Relaxed crystal structures

K3(CO3)F (R-3c), relaxed in r2SCAN:
{"group": "R-3c", "cell": {"a": 7.418, "c": 16.117}, "sites": [["K", "18e", 0.5694, 0, 0.25], ["C", "6a", 0, 0, 0.25], ["O", "18e", 0.1747, 0, 0.25], ["F", "6b", 0, 0, 0]]}

Na3(CO3)F (R32), relaxed in r2SCAN:
{"group": "R32", "cell": {"a": 6.735, "c": 7.169}, "sites": [["Na", "9d", 0.5215, 0, 0], ["C", "3a", 0, 0, 0], ["O", "9d", 0.1909, 0, 0], ["F", "3b", 0, 0, 0.5]]}

Na3(CO3)F (R-3c), relaxed in r2SCAN:
{"group": "R-3c", "cell": {"a": 6.645, "c": 14.031}, "sites": [["Na", "18e", 0.4276, 0, 0.25], ["C", "6a", 0, 0, 0.25], ["O", "18e", 0.8057, 0, 0.25], ["F", "6b", 0, 0, 0]]}

Na7(CO3)2F3 (P-6), relaxed in r2SCAN:
{"group": "P-6", "cell": {"a": 8.778, "c": 3.313}, "sites": [["Na", "1a", 0, 0, 0], ["Na", "3j", 0.3919, 1.025, 0], ["Na", "3k", 0.6813, -0.0401, 0.5], ["C", "1c", "1/3", "2/3", 0], ["C", "1f", "2/3", "1/3", 0.5], ["O", "3j", 0.4938, 0.7945, 0], ["O", "3k", 0.6055, 0.1659, 0.5], ["F", "3k", 0.1983, 0.0218, 0.5]]}

Na4(CO3)F2 (P1), relaxed in r2SCAN:
{"group": "P1", "cell": {"a": 4.998, "b": 7.886, "c": 3.314, "alpha": 89.97, "beta": 88.47, "gamma": 71.47}, "sites": [["Na", "1a", 0.406, 0.1875, 0], ["Na", "1a", 0.8067, 0.3853, 0.5016], ["Na", "1a", 0.1947, 0.6166, 0.0075], ["Na", "1a", 0.5981, 0.8046, 0.5091], ["F", "1a", 0.293, 0.4045, 0.5035], ["F", "1a", 0.6999, 0.5839, 0.0055], ["C", "1a", 0.9976, 0.0054, 0.0073], ["O", "1a", 0.9046, 0.1778, 0.9963], ["O", "1a", 0.8264, 0.9148, 0.9758], ["O", "1a", 0.2616, 0.924, 0.0496]]}

Na4(CO3)F2 (C2), relaxed in r2SCAN:
{"group": "C2", "cell": {"a": 4.997, "b": 14.954, "c": 3.315, "beta": 91.57}, "sites": [["Na", "2a", 0, 0.591, 0], ["Na", "2b", 0, 0.19, 0.5], ["Na", "2a", 0, 0.8057, 0], ["Na", "2b", 0, 0.3996, 0.5], ["F", "2b", 0, 0.6996, 0.5], ["F", "2a", 0, 0.2893, 0], ["C", "2a", 0, 0.0001, 0], ["O", "2a", 0, 0.0863, 0], ["O", "4c", 0.22, 0.957, 0.9625]]}

Na3(CO3)F (I212121), relaxed in r2SCAN:
{"group": "I2_12_12_1", "cell": {"a": 6.59, "b": 8.662, "c": 6.824}, "sites": [["F", "4a", 0.0671, 0, 0.25], ["C", "4c", 0, 0.25, 0.767], ["O", "4c", 0, 0.25, 0.9581], ["O", "8d", 0.1366, 0.3262, 0.6746], ["Na", "4c", 0, 0.25, 0.3398], ["Na", "4b", 0.25, 0.0656, 0], ["Na", "4b", 0.25, 0.4558, 0]]}

NaOCN (Ima2), relaxed in r2SCAN:
{"group": "Ima2", "cell": {"a": 6.334, "b": 5.332, "c": 6.234}, "sites": [["Na", "4a", 0, 0, 0], ["C", "4b", 0.25, 0.5044, 0.0669], ["N", "4b", 0.25, 0.6862, 0.1772], ["O", "4b", 0.25, 0.3181, 0.956]]}

NaOCN (Pmn21), relaxed in r2SCAN:
{"group": "Pmn2_1", "cell": {"a": 3.559, "b": 5.074, "c": 5.97}, "sites": [["Na", "2a", 0, 0.2591, 0], ["C", "2a", 0, 0.2531, 0.4963], ["N", "2a", 0, 0.4437, 0.3817], ["O", "2a", 0, 0.0561, 0.613]]}
